Relaxed point defects in CaCd2P2 (P-3m1)

Each is one defect in a periodic cell, named by the atoms that it adds and removes. Nearby atoms may have rearranged, and its site needn't be the most stable one. Unless it was free, the lattice is the bulk crystal's, which may come from another functional.

P in place of one Cd atom (Ca10Cd19P21, charge +1), relaxed in r2SCAN:
50
Lattice="6.4315 -3.7132 7.0427 8.5753 0 -7.0427 4.2876 7.4264 7.0427" pbc="T T T"
Cd 10.678 -1.208 -2.578
P 8.565 2.441 -2.437
P 12.818 -2.49 -1.726
P 6.667 1.346 -1.703
P 10.481 1.36 -1.71
Ca 12.865 -0.004 -0.011
Ca 4.276 -0.012 0.054
Ca 8.585 -0.038 0.093
Ca 6.418 3.732 0.074
Ca 10.726 3.734 0.068
P 15.007 -1.242 1.461
P 6.44 -1.245 1.713
P 10.753 -1.244 1.712
P 4.269 2.466 1.706
P 8.575 2.481 1.733
P 12.881 2.458 1.699
P 10.738 6.198 1.725
Cd 12.954 -2.437 2.484
Cd 15.021 1.144 2.473
Cd 10.721 1.245 2.544
Cd 2.065 1.28 2.475
Cd 12.887 4.933 2.523
Cd 8.592 -2.476 2.561
Cd 6.422 1.235 2.558
Cd 8.589 4.964 2.571
Cd 6.438 -1.238 4.519
Cd 10.791 -1.212 4.479
Cd 12.87 2.417 4.466
Cd 17.123 2.433 4.453
Cd 4.206 2.511 4.459
Cd 8.557 2.499 4.506
Cd 6.436 6.188 4.503
Cd 10.79 6.192 4.49
P 8.646 -2.461 5.315
P 14.993 0.998 5.299
P 10.716 1.241 5.35
P 6.358 1.269 5.322
P 12.907 4.906 5.343
P 4.271 4.961 5.349
P 8.611 5.002 5.352
Ca 8.584 0.007 6.996
Ca 6.434 3.718 7.038
Ca 10.732 3.712 7.047
Ca 15.014 3.73 7.095
P 8.57 2.465 8.734
P 12.877 2.476 8.745
P 6.438 6.203 8.746
Cd 10.725 1.248 9.566
Cd 8.579 4.939 9.578
Ca 10.719 3.706 14.039

Ca in place of one P atom (Ca11Cd20P19, charge +1), relaxed in r2SCAN:
50
Lattice="6.4315 -3.7132 7.0427 8.5753 0 -7.0427 4.2876 7.4264 7.0427" pbc="T T T"
Cd 8.503 2.566 -2.898
Cd 10.78 -1.175 -2.563
P 10.549 1.335 -1.836
P 6.435 1.276 -1.688
P 12.953 -2.436 -1.566
Ca 8.578 0.072 -0.029
Ca 12.359 0.396 -0.036
Ca 6.532 3.72 0.035
Ca 10.668 3.748 0.006
Ca 4.279 -0.026 0.056
P 6.479 -1.253 1.659
P 10.72 -1.175 1.752
P 4.376 2.407 1.76
P 8.61 2.512 1.812
P 12.811 2.579 1.756
P 10.757 6.298 1.75
Cd 1.894 1.26 2.156
Cd 14.873 1.084 2.466
Cd 6.498 1.228 2.545
Cd 8.617 -2.474 2.565
Cd 8.632 4.99 2.62
Cd 12.808 -2.408 2.661
Cd 10.731 1.294 2.662
Cd 12.865 5 2.679
Cd 6.433 -1.24 4.29
Cd 4.251 2.341 4.42
Cd 17.152 2.441 4.539
Cd 12.963 2.522 4.538
Cd 6.464 6.195 4.534
Cd 10.67 -1.244 4.583
Cd 8.527 2.447 4.601
Cd 10.729 6.195 4.587
P 4.338 4.806 5.309
P 15.023 1.245 5.411
P 10.798 1.28 5.364
P 8.592 4.935 5.408
P 12.908 4.994 5.405
P 8.486 -2.437 5.476
P 6.407 1.094 5.549
Ca 8.986 0.126 7.097
Ca 6.459 3.624 7.13
Ca 10.777 3.709 7.072
Ca 15.053 3.749 7.066
Ca 4.446 6.896 7.063
Ca 6.239 -1.258 7.341
P 12.917 2.494 8.796
P 6.542 6.041 8.833
P 8.603 2.362 8.853
Cd 10.818 1.195 9.627
Cd 8.655 4.838 9.595

Ca in place of one P atom (Ca11Cd20P19, charge +3), relaxed in r2SCAN:
50
Lattice="6.4315 -3.7132 7.0427 8.5753 0 -7.0427 4.2876 7.4264 7.0427" pbc="T T T"
Cd 8.5 2.507 -2.949
Cd 10.762 -1.266 -2.488
P 10.57 1.312 -1.826
P 6.439 1.272 -1.725
P 12.977 -2.427 -1.517
Ca 4.252 0.001 0.022
Ca 8.544 0.06 -0.027
Ca 12.351 0.317 -0.041
Ca 6.53 3.723 -0.017
Ca 10.668 3.71 -0.001
Ca 12.903 6.83 -0.021
P 6.431 -1.238 1.663
P 12.871 2.495 1.72
P 10.725 6.203 1.725
P 10.715 -1.205 1.772
P 4.307 2.457 1.76
P 8.576 2.495 1.777
Cd 8.582 -2.469 2.499
Cd 6.462 1.233 2.509
Cd 12.793 -2.512 2.627
Cd 2.149 1.226 2.554
Cd 10.724 1.288 2.627
Cd 15.009 1.254 2.573
Cd 8.59 4.966 2.627
Cd 12.834 4.943 2.688
Cd 6.442 -1.234 4.277
Cd 4.347 2.349 4.497
Cd 12.954 2.521 4.544
Cd 6.462 6.239 4.533
Cd 10.657 -1.247 4.558
Cd 8.525 2.462 4.551
Cd 17.192 2.483 4.551
Cd 10.707 6.18 4.587
P 15.048 1.193 5.305
P 10.814 1.298 5.31
P 4.339 4.8 5.293
P 8.569 4.944 5.399
P 12.893 4.975 5.404
P 8.451 -2.406 5.557
P 6.433 1.082 5.575
Ca 9.038 0.26 7.043
Ca 10.758 3.731 7.049
Ca 6.458 3.65 7.088
Ca 15.033 3.72 7.089
Ca 6.379 -1.292 7.307
P 8.628 2.46 8.837
P 12.894 2.496 8.802
P 6.44 6.163 8.837
Cd 10.802 1.236 9.649
Cd 8.591 4.929 9.596

Ca in place of one P atom (Ca11Cd20P19, charge -1), relaxed in r2SCAN:
50
Lattice="6.4315 -3.7132 7.0427 8.5753 0 -7.0427 4.2876 7.4264 7.0427" pbc="T T T"
Cd 8.433 2.515 -2.917
Cd 10.727 -1.17 -2.561
P 10.551 1.319 -1.787
P 12.939 -2.407 -1.569
P 6.406 1.276 -1.649
Ca 8.54 0.054 -0.018
Ca 12.365 0.214 0.045
Ca 6.531 3.707 0.022
Ca 10.667 3.71 0.047
Ca 4.226 0.064 0.062
Ca 12.86 6.971 0.149
P 6.395 -1.208 1.616
P 10.583 -1.212 1.769
P 4.434 2.466 1.799
P 8.606 2.466 1.785
P 12.868 2.479 1.76
P 10.66 6.108 1.778
Cd 13.042 -2.347 2.201
Cd 1.876 1.379 2.21
Cd 15.091 0.973 2.354
Cd 8.52 -2.473 2.548
Cd 6.516 1.242 2.551
Cd 10.726 1.265 2.644
Cd 8.563 4.916 2.654
Cd 12.817 4.906 2.653
Cd 6.392 -1.228 4.228
Cd 10.732 -1.289 4.48
Cd 4.225 2.363 4.482
Cd 13.003 2.476 4.499
Cd 17.133 2.466 4.529
Cd 10.702 6.284 4.505
Cd 8.55 2.46 4.612
Cd 6.437 6.231 4.613
P 8.466 -2.392 5.448
P 15.045 1.235 5.419
P 10.809 1.273 5.353
P 4.316 4.852 5.368
P 8.573 4.959 5.425
P 12.875 4.979 5.387
P 6.419 1.132 5.481
Ca 10.772 3.728 7.049
Ca 15.02 3.721 7.087
Ca 6.401 -1.187 7.211
Ca 9.026 0.158 7.169
Ca 6.454 3.631 7.154
P 8.71 2.49 8.829
P 12.909 2.496 8.806
P 6.464 6.065 8.838
Cd 8.603 4.913 9.587
Cd 10.835 1.231 9.684

Ca in place of one P atom (Ca11Cd20P19, charge -3), relaxed in r2SCAN:
50
Lattice="6.4315 -3.7132 7.0427 8.5753 0 -7.0427 4.2876 7.4264 7.0427" pbc="T T T"
Cd 10.098 1.537 -4.76
Cd 10.723 -1.122 -2.565
Cd 8.316 2.58 -2.599
P 12.924 -2.454 -1.747
P 10.555 1.322 -1.667
P 6.344 1.25 -1.333
Ca 8.589 0.046 0.046
Ca 12.461 0.244 0.064
Ca 6.522 3.748 0.113
Ca 10.685 3.711 0.132
Ca 4.117 0.097 0.155
Ca 12.82 6.916 0.153
P 6.412 -1.235 1.533
P 10.693 -1.214 1.813
P 4.382 2.509 1.804
P 8.614 2.481 1.801
P 12.869 2.474 1.828
P 10.689 6.174 1.878
Cd 13.363 -2.156 2.112
Cd 15.026 0.57 2.155
Cd 8.593 -2.462 2.518
Cd 6.479 1.265 2.476
Cd 10.731 1.265 2.651
Cd 8.61 4.93 2.686
Cd 12.817 4.899 2.698
Cd 6.402 -1.268 4.061
Cd 4.147 2.355 4.436
Cd 10.87 -1.308 4.484
Cd 17.074 2.385 4.483
Cd 13.092 2.454 4.526
Cd 8.561 2.46 4.613
Cd 6.446 6.183 4.624
Cd 10.73 6.376 4.573
P 8.524 -2.425 5.322
P 6.399 1.125 5.286
P 10.841 1.281 5.344
P 4.314 4.818 5.376
P 12.899 4.987 5.422
P 8.584 4.947 5.451
P 15.071 1.299 5.641
Ca 6.47 -1.268 6.876
Ca 10.783 3.714 7.05
Ca 15.13 3.793 7.149
Ca 9.04 0.182 7.173
Ca 6.439 3.511 7.191
P 8.697 2.457 8.823
P 12.945 2.504 8.82
P 6.414 6.077 8.821
Cd 8.55 4.883 9.542
Cd 10.842 1.266 9.693

Ca in place of one P atom (Ca11Cd20P19, charge +2, atomic moments summing to 0.4 μB), relaxed in r2SCAN:
50
Lattice="6.4315 -3.7132 7.0427 8.5753 0 -7.0427 4.2876 7.4264 7.0427" pbc="T T T"
Cd 8.494 2.533 -2.906
Cd 10.776 -1.232 -2.522
P 10.571 1.314 -1.841
P 6.435 1.275 -1.71
P 12.972 -2.43 -1.527
Ca 4.255 -0.007 0.04
Ca 8.564 0.066 -0.033
Ca 12.366 0.344 -0.036
Ca 6.53 3.727 0.007
Ca 10.668 3.724 -0.002
Ca 12.963 6.866 0.013
P 6.453 -1.241 1.657
P 12.841 2.537 1.734
P 10.738 6.242 1.738
P 10.715 -1.194 1.766
P 4.322 2.431 1.764
P 8.585 2.502 1.791
Cd 1.991 1.243 2.39
Cd 8.594 -2.469 2.528
Cd 14.947 1.14 2.502
Cd 6.469 1.233 2.526
Cd 12.8 -2.47 2.637
Cd 10.726 1.295 2.635
Cd 8.609 4.977 2.625
Cd 12.848 4.965 2.683
Cd 6.433 -1.235 4.281
Cd 4.3 2.348 4.461
Cd 12.964 2.521 4.529
Cd 17.176 2.466 4.546
Cd 6.463 6.224 4.538
Cd 10.662 -1.241 4.565
Cd 8.527 2.459 4.569
Cd 10.719 6.186 4.589
P 15.037 1.219 5.347
P 10.811 1.295 5.331
P 4.34 4.809 5.306
P 8.579 4.943 5.405
P 12.902 4.982 5.405
P 8.468 -2.412 5.52
P 6.425 1.095 5.553
Ca 9.023 0.213 7.064
Ca 6.458 3.636 7.11
Ca 10.768 3.721 7.059
Ca 15.043 3.727 7.073
Ca 6.341 -1.267 7.326
P 8.615 2.415 8.849
P 12.903 2.495 8.804
P 6.495 6.094 8.841
Cd 10.808 1.215 9.644
Cd 8.626 4.884 9.595

Ca in place of one P atom (Ca11Cd20P19, charge -2, atomic moments summing to 0.4 μB), relaxed in r2SCAN:
50
Lattice="6.4315 -3.7132 7.0427 8.5753 0 -7.0427 4.2876 7.4264 7.0427" pbc="T T T"
Cd 8.398 2.566 -2.713
Cd 10.732 -1.156 -2.564
P 10.568 1.314 -1.73
P 12.934 -2.433 -1.645
P 6.382 1.265 -1.524
Ca 8.557 0.048 0.015
Ca 4.173 0.084 0.114
Ca 12.412 0.205 0.073
Ca 6.528 3.722 0.067
Ca 10.686 3.707 0.091
Ca 12.848 6.946 0.157
P 6.4 -1.219 1.588
P 10.622 -1.213 1.79
P 4.414 2.488 1.801
P 8.607 2.472 1.784
P 12.876 2.466 1.79
P 10.678 6.124 1.82
Cd 13.205 -2.272 2.187
Cd 15.083 0.795 2.262
Cd 1.708 1.452 2.272
Cd 8.546 -2.469 2.545
Cd 6.499 1.256 2.537
Cd 10.724 1.267 2.645
Cd 8.58 4.92 2.663
Cd 12.825 4.894 2.673
Cd 6.394 -1.242 4.169
Cd 10.782 -1.296 4.481
Cd 4.206 2.359 4.468
Cd 17.115 2.434 4.512
Cd 13.047 2.465 4.509
Cd 10.718 6.316 4.53
Cd 8.56 2.462 4.615
Cd 6.442 6.215 4.613
P 10.83 1.278 5.343
P 8.491 -2.407 5.396
P 6.417 1.131 5.397
P 4.321 4.838 5.371
P 8.58 4.958 5.431
P 12.889 4.98 5.403
P 15.06 1.267 5.526
Ca 6.436 -1.229 7.079
Ca 10.775 3.724 7.052
Ca 15.074 3.756 7.122
Ca 9.041 0.168 7.167
Ca 6.454 3.583 7.168
P 8.702 2.471 8.831
P 12.928 2.501 8.804
P 6.444 6.064 8.828
Cd 8.582 4.896 9.573
Cd 10.843 1.246 9.685

One interstitial Cd atom (Ca19Cd39P38, charge +2), relaxed in r2SCAN:
96
Lattice="10.7191 -3.7132 -7.0427 -2.1438 11.1396 -7.0427 12.8629 0 7.0427" pbc="T T T"
Cd 8.586 4.754 -11.635
Cd 8.576 7.42 -10.577
Cd 8.571 2.452 -9.589
Cd 15.032 6.198 -9.593
Cd 6.258 6.092 -9.484
Cd 10.883 6.091 -9.48
P 8.569 4.983 -8.783
P 6.447 8.649 -8.784
P 10.712 1.246 -8.727
P 12.941 4.909 -8.688
P 2.143 8.669 -8.732
Ca 8.555 0.02 -7.072
Ca 12.891 0.023 -7.076
Ca 17.123 7.429 -7.072
Ca 6.403 3.69 -7.009
Ca 10.738 3.693 -7.011
Ca 15.047 3.691 -7.03
Ca 4.253 7.421 -7.011
Ca 8.574 7.427 -6.968
Ca 12.89 7.424 -7.009
P 15.095 -1.193 -5.398
P 8.581 2.467 -5.357
P 6.431 6.185 -5.358
P 10.73 6.183 -5.354
P 4.285 9.896 -5.351
P 10.725 -1.273 -5.304
P 4.277 2.474 -5.339
P 12.871 2.46 -5.347
P 17.173 2.485 -5.341
P 2.134 6.194 -5.337
P 15.025 6.182 -5.343
P 19.334 6.207 -5.291
P -0.02 9.918 -5.297
P 8.575 9.9 -5.348
Cd 8.408 -2.373 -4.59
Cd 13.037 -2.375 -4.595
Cd 19.28 1.218 -4.481
Cd 6.422 1.26 -4.494
Cd 10.722 1.257 -4.495
Cd 15.021 1.259 -4.494
Cd 4.286 4.949 -4.497
Cd 12.869 4.943 -4.502
Cd 17.138 4.94 -4.482
Cd 8.579 4.952 -4.504
Cd 2.167 8.651 -4.479
Cd 6.433 8.66 -4.494
Cd 10.717 8.659 -4.49
Cd 14.98 8.654 -4.491
Cd 6.403 -1.223 -2.558
Cd 15.02 -1.225 -2.557
Cd 8.554 2.496 -2.564
Cd 12.874 2.492 -2.56
Cd 6.43 6.196 -2.562
Cd 10.72 6.189 -2.557
Cd 14.98 6.199 -2.555
Cd 8.576 9.905 -2.551
Cd 19.287 -1.232 -2.54
Cd 10.708 -1.052 -2.452
Cd 4.288 2.477 -2.546
Cd 17.135 2.455 -2.546
Cd 2.151 6.166 -2.547
Cd 12.859 9.907 -2.548
P 12.826 -2.492 -1.748
P 17.131 -2.47 -1.699
P 21.425 -2.471 -1.687
P 2.143 1.241 -1.685
P 6.437 1.233 -1.703
P 14.983 1.228 -1.698
P 10.71 1.32 -1.662
P 19.285 1.251 -1.695
P 4.297 4.951 -1.705
P 8.573 4.961 -1.716
P 12.855 4.952 -1.702
P 6.438 8.669 -1.694
P 10.718 8.664 -1.694
P 17.062 4.907 -1.644
Ca 4.318 0.006 -0.027
Ca 8.563 0.027 0.03
Ca 12.868 0.023 0.038
Ca 17.11 0.02 -0.012
Ca 6.468 3.733 -0.028
Ca 10.718 3.71 -0.001
Ca 14.968 3.694 0.03
Ca 8.568 7.403 -0.037
Ca 12.874 7.397 -0.03
P 19.215 -1.196 1.647
P 14.999 -1.243 1.696
P 8.583 2.471 1.702
P 12.862 2.464 1.717
P 10.724 6.099 1.658
Cd 6.457 1.227 2.555
Cd 10.716 1.235 2.559
Cd 15.006 1.231 2.562
Cd 12.881 4.929 2.566
Cd 12.857 2.474 4.505
Ca 12.862 -0.001 6.966

Cd in place of one P atom (Ca19Cd39P37, charge +3), relaxed in r2SCAN:
95
Lattice="10.7191 -3.7132 -7.0427 -2.1438 11.1396 -7.0427 12.8629 0 7.0427" pbc="T T T"
Cd 8.576 4.925 -11.529
Cd 6.194 8.512 -11.434
Cd 8.587 2.453 -9.621
Cd 6.442 6.11 -9.561
Cd 10.712 6.112 -9.573
Cd 15.015 6.183 -9.626
P 12.872 4.94 -8.769
P 6.419 8.646 -8.795
P 2.129 8.655 -8.763
P 10.724 1.207 -8.695
P 8.577 4.916 -8.735
Ca 8.391 0.092 -7.204
Ca 13.052 0.097 -7.199
Ca 6.403 3.704 -7.062
Ca 10.736 3.703 -7.079
Ca 15.044 3.729 -7.089
Ca 12.912 7.392 -7.05
Ca 17.157 7.413 -7.089
Ca 4.25 7.403 -7.041
Ca 8.591 7.361 -7.023
P 15 -1.222 -5.372
P 8.561 2.441 -5.385
P 12.898 2.444 -5.385
P 17.157 2.478 -5.372
P 6.441 6.178 -5.385
P 10.739 6.157 -5.388
P 15.025 6.175 -5.376
P 19.33 6.18 -5.376
P -0.023 9.891 -5.375
P 4.288 9.89 -5.381
P 8.59 9.897 -5.395
Cd 10.72 -1.211 -5.271
P 4.288 2.453 -5.343
P 2.135 6.181 -5.347
Cd 10.727 8.637 -4.554
Cd 6.423 1.234 -4.473
Cd 15.035 1.24 -4.483
Cd 19.293 1.237 -4.54
Cd 4.298 4.944 -4.536
Cd 8.58 4.946 -4.518
Cd 12.886 4.946 -4.515
Cd 17.155 4.946 -4.513
Cd 15.017 8.643 -4.514
Cd 2.157 8.655 -4.51
Cd 6.442 8.662 -4.532
Cd 13.118 -2.626 -4.398
Cd 10.727 1.596 -4.379
Cd 19.295 -1.25 -2.587
Cd 4.277 2.473 -2.578
Cd 17.136 2.499 -2.582
Cd 10.729 6.145 -2.601
Cd 2.139 6.183 -2.58
Cd 6.462 6.214 -2.596
Cd 15.008 6.186 -2.576
Cd 8.574 9.899 -2.602
Cd 12.865 9.896 -2.59
Cd 6.374 -1.204 -2.522
Cd 15.069 -1.2 -2.531
Cd 8.503 2.488 -2.511
Cd 12.945 2.489 -2.522
Cd 10.718 -1.256 -2.295
P 12.877 -2.484 -1.762
P 10.723 1.232 -1.759
P 19.261 1.251 -1.761
P 4.324 4.973 -1.765
P 10.716 8.614 -1.776
P 17.163 -2.484 -1.723
P 21.454 -2.475 -1.675
P 2.128 1.239 -1.665
P 6.404 1.242 -1.682
P 15.029 1.24 -1.683
P 8.578 4.947 -1.727
P 12.869 4.946 -1.723
P 17.139 4.952 -1.714
P 6.439 8.673 -1.734
Ca 10.723 10.921 -0.163
Ca 4.276 -0.016 -0.028
Ca 8.531 0.017 0.024
Ca 12.915 0.022 0.026
Ca 17.151 0.002 -0.02
Ca 6.445 3.737 -0.022
Ca 10.732 3.732 0
Ca 15.014 3.713 0.006
Ca 8.577 7.406 -0.04
Ca 12.862 7.393 -0.033
P 15.033 -1.253 1.678
P 19.32 -1.229 1.675
P 8.575 2.464 1.69
P 12.867 2.467 1.684
P 10.735 6.177 1.691
Cd 6.434 1.219 2.526
Cd 10.734 1.224 2.53
Cd 15 1.228 2.542
Cd 12.865 4.925 2.547
Cd 12.866 2.468 4.493

One interstitial Ca atom (Ca20Cd38P38, charge +2), relaxed in r2SCAN:
96
Lattice="10.7191 -3.7132 -7.0427 -2.1438 11.1396 -7.0427 12.8629 0 7.0427" pbc="T T T"
P 10.685 6.212 -12.288
Cd 8.582 4.701 -11.651
Ca 8.575 7.426 -10.565
Cd 8.572 2.448 -9.582
Cd 15.037 6.198 -9.594
Cd 6.206 6.059 -9.475
Cd 10.936 6.064 -9.461
P 8.57 4.998 -8.834
P 6.463 8.64 -8.841
P 10.715 1.244 -8.728
P 12.971 4.891 -8.674
P 2.146 8.67 -8.738
Ca 8.566 0.022 -7.069
Ca 12.88 0.026 -7.073
Ca 17.124 7.418 -7.07
Ca 6.414 3.687 -7.014
Ca 10.728 3.691 -7.016
Ca 15.053 3.686 -7.026
Ca 4.259 7.431 -7.018
Ca 12.888 7.436 -7.014
Ca 8.572 7.428 -6.948
P 15.124 -1.177 -5.413
P 8.578 2.47 -5.357
P 12.87 2.464 -5.351
P 6.43 6.186 -5.368
P 10.728 6.185 -5.361
P 8.574 9.898 -5.354
P 10.724 -1.285 -5.251
P 4.276 2.479 -5.339
P 17.176 2.483 -5.34
P 2.136 6.194 -5.34
P 15.02 6.186 -5.345
P 4.284 9.896 -5.348
P 19.341 6.211 -5.249
Cd 8.356 -2.349 -4.618
Cd 13.087 -2.347 -4.612
Cd 19.28 1.209 -4.477
Cd 6.417 1.266 -4.492
Cd 10.722 1.264 -4.503
Cd 15.02 1.263 -4.495
Cd 4.286 4.95 -4.501
Cd 12.866 4.947 -4.509
Cd 17.13 4.937 -4.493
Cd 8.577 4.955 -4.504
Cd 2.169 8.648 -4.488
Cd 6.431 8.658 -4.494
Cd 10.716 8.66 -4.49
Cd 14.976 8.655 -4.492
Cd 6.403 -1.22 -2.554
Cd 15.027 -1.223 -2.551
Cd 8.549 2.504 -2.566
Cd 12.877 2.504 -2.566
Cd 2.156 6.161 -2.551
Cd 6.426 6.196 -2.566
Cd 10.719 6.194 -2.556
Cd 14.974 6.201 -2.56
Cd 8.578 9.905 -2.553
Cd 19.29 -1.235 -2.534
Cd 17.136 2.45 -2.547
Cd 4.287 2.476 -2.543
Cd 12.861 9.908 -2.549
Cd 10.713 -0.989 -2.434
P 12.816 -2.496 -1.795
P 17.134 -2.473 -1.7
P 21.428 -2.472 -1.681
P 2.144 1.241 -1.675
P 6.436 1.232 -1.702
P 14.981 1.229 -1.702
P 19.287 1.249 -1.693
P 4.297 4.947 -1.707
P 8.571 4.97 -1.72
P 12.852 4.962 -1.704
P 6.443 8.669 -1.701
P 10.72 8.667 -1.689
P 10.711 1.359 -1.648
P 17.031 4.89 -1.63
Ca 4.314 -0.005 -0.024
Ca 8.554 0.02 0.025
Ca 12.876 0.015 0.034
Ca 17.103 0.025 -0.018
Ca 6.478 3.735 -0.033
Ca 10.719 3.713 0
Ca 14.959 3.691 0.034
Ca 8.561 7.412 -0.034
Ca 12.883 7.407 -0.026
P 19.186 -1.177 1.629
P 10.726 6.068 1.648
P 14.994 -1.242 1.701
P 8.586 2.464 1.703
P 12.865 2.457 1.72
Cd 6.463 1.226 2.559
Cd 10.718 1.232 2.557
Cd 15.011 1.232 2.565
Cd 12.887 4.923 2.567
Cd 12.859 2.472 4.505
Ca 12.865 -0.002 6.947

One Ca vacancy (Ca18Cd38P38, charge -2), relaxed in r2SCAN:
94
Lattice="10.7191 -3.7132 -7.0427 -2.1438 11.1396 -7.0427 12.8629 0 7.0427" pbc="T T T"
Cd 8.577 5.037 -11.694
Cd 8.572 2.519 -9.62
Cd 6.415 6.186 -9.637
Cd 10.724 6.186 -9.637
Cd 15.004 6.189 -9.578
P 8.568 4.969 -8.757
P 6.437 8.657 -8.752
P 10.706 1.238 -8.746
P 12.869 4.948 -8.703
P 2.138 8.675 -8.742
Ca 8.575 0.002 -7.051
Ca 12.856 -0.006 -7.051
Ca 6.445 3.73 -7.059
Ca 10.704 3.721 -7.06
Ca 8.577 7.442 -7.063
Ca 15.011 3.721 -7.037
Ca 4.3 7.436 -7.042
Ca 12.836 7.449 -7.043
Ca 17.146 7.432 -7.036
P 14.996 -1.255 -5.353
P 4.307 2.471 -5.387
P 10.716 6.176 -5.384
P 10.722 -1.162 -5.344
P 8.578 2.486 -5.345
P 12.873 2.481 -5.344
P 17.142 2.463 -5.338
P 19.231 6.147 -5.339
P 2.152 6.166 -5.334
P 6.438 6.205 -5.341
P 14.992 6.199 -5.334
P 0.072 9.852 -5.343
P 4.319 9.892 -5.333
P 8.601 9.906 -5.33
Cd 8.658 -2.523 -4.663
Cd 12.779 -2.532 -4.661
Cd 6.437 1.23 -4.51
Cd 15.002 1.218 -4.502
Cd 19.296 1.232 -4.503
Cd 10.723 1.257 -4.481
Cd 4.301 4.938 -4.508
Cd 17.128 4.944 -4.473
Cd 8.573 4.959 -4.503
Cd 12.853 4.956 -4.504
Cd 2.168 8.648 -4.478
Cd 6.485 8.689 -4.462
Cd 14.973 8.686 -4.467
Cd 10.725 8.648 -4.447
Cd 6.464 -1.263 -2.576
Cd 14.952 -1.266 -2.582
Cd 10.713 -1.226 -2.596
Cd 19.269 -1.225 -2.565
Cd 4.309 2.479 -2.57
Cd 10.715 6.166 -2.562
Cd 8.584 2.467 -2.539
Cd 12.864 2.464 -2.541
Cd 17.136 2.485 -2.535
Cd 2.14 6.191 -2.54
Cd 6.435 6.205 -2.542
Cd 15 6.193 -2.533
Cd 12.779 9.946 -2.38
Cd 8.659 9.955 -2.383
P 12.836 -2.483 -1.713
P 17.118 -2.468 -1.71
P 21.365 -2.429 -1.7
P 6.445 1.224 -1.709
P 10.721 1.246 -1.659
P 14.999 1.218 -1.702
P 2.207 1.276 -1.703
P 19.285 1.257 -1.709
P 8.564 4.942 -1.699
P 12.859 4.937 -1.698
P 4.295 4.961 -1.705
P 17.13 4.952 -1.656
P 10.715 8.585 -1.699
P 6.441 8.678 -1.69
Ca 4.291 -0.009 -0.007
Ca 8.601 -0.026 0
Ca 12.86 -0.019 0.02
Ca 17.136 -0.013 -0.001
Ca 6.427 3.702 -0.007
Ca 10.733 3.702 0.017
Ca 14.992 3.693 0.016
Ca 8.582 7.43 0.008
Ca 12.861 7.421 0.008
P 19.299 -1.252 1.699
P 15.001 -1.234 1.709
P 8.569 2.475 1.66
P 12.869 2.454 1.714
P 10.731 6.185 1.703
Cd 6.433 1.234 2.535
Cd 10.713 1.237 2.594
Cd 15.023 1.237 2.595
Cd 12.865 4.904 2.577
Cd 12.861 2.386 4.65

One Cd vacancy (Ca19Cd37P38, charge -2), relaxed in r2SCAN:
94
Lattice="10.7191 -3.7132 -7.0427 -2.1438 11.1396 -7.0427 12.8629 0 7.0427" pbc="T T T"
Cd 8.58 4.977 -11.529
Cd 8.574 2.494 -9.594
Cd 6.411 6.221 -9.554
Cd 10.745 6.213 -9.552
Cd 15.005 6.2 -9.58
P 10.715 1.251 -8.757
P 12.878 4.931 -8.72
P 8.575 4.956 -8.732
P 2.111 8.684 -8.723
P 6.407 8.661 -8.717
Ca 4.3 7.445 -7.064
Ca 12.856 7.433 -7.062
Ca 8.577 7.511 -7.138
Ca 10.723 -3.688 -7.024
Ca 8.593 -0.002 -7.024
Ca 12.851 -0.003 -7.026
Ca 6.455 3.711 -7.03
Ca 10.72 3.684 -7.005
Ca 14.995 3.705 -7.015
Ca 17.185 7.453 -7
P 10.725 -1.234 -5.503
P 4.298 2.479 -5.351
P 14.977 -1.248 -5.316
P 8.611 2.457 -5.316
P 12.839 2.453 -5.314
P 17.157 2.48 -5.336
P 2.147 6.194 -5.347
P 6.442 6.194 -5.345
P 10.725 6.185 -5.339
P 15.02 6.19 -5.33
P 19.308 6.232 -5.315
P 0.002 9.943 -5.313
P 4.292 9.91 -5.335
P 8.579 9.9 -5.328
Cd 6.454 1.233 -4.488
Cd 14.993 1.23 -4.486
Cd 19.302 1.236 -4.505
Cd 8.579 4.942 -4.5
Cd 12.867 4.936 -4.488
Cd 4.297 4.959 -4.506
Cd 17.176 4.965 -4.482
Cd 2.134 8.679 -4.49
Cd 6.428 8.668 -4.5
Cd 10.726 8.66 -4.507
Cd 15.025 8.68 -4.491
Cd 8.766 -2.362 -4.304
Cd 12.679 -2.367 -4.304
Cd 10.72 1.024 -4.302
Cd 19.302 -1.233 -2.558
Cd 4.296 2.477 -2.555
Cd 2.148 6.189 -2.551
Cd 12.849 9.911 -2.558
Cd 6.437 -1.257 -2.51
Cd 15 -1.271 -2.516
Cd 8.604 2.501 -2.516
Cd 12.828 2.493 -2.517
Cd 17.14 2.471 -2.54
Cd 6.427 6.211 -2.546
Cd 10.713 6.198 -2.545
Cd 15.009 6.21 -2.536
Cd 8.566 9.907 -2.543
P 12.883 -2.487 -1.674
P 17.181 -2.469 -1.681
P 21.439 -2.468 -1.71
P 2.147 1.247 -1.718
P 6.428 1.248 -1.693
P 15 1.236 -1.695
P 19.293 1.245 -1.698
P 10.712 1.276 -1.676
P 17.135 4.937 -1.683
P 4.29 4.953 -1.697
P 8.557 4.991 -1.681
P 12.866 4.988 -1.684
P 6.422 8.678 -1.674
P 10.708 8.675 -1.691
Ca 8.646 -0.035 -0.099
Ca 12.788 -0.039 -0.106
Ca 4.261 0.027 0.033
Ca 17.168 -0.005 0.01
Ca 6.417 3.708 0.012
Ca 10.717 3.71 -0.03
Ca 15.002 3.712 -0.008
Ca 8.576 7.454 0.022
Ca 12.856 7.459 0.016
P 15.013 -1.24 1.689
P 19.337 -1.247 1.73
P 8.579 2.475 1.687
P 12.867 2.476 1.689
P 10.722 6.202 1.698
Cd 10.721 1.242 2.529
Cd 15.006 1.235 2.523
Cd 6.425 1.251 2.539
Cd 12.861 4.953 2.534
Cd 12.865 2.484 4.493
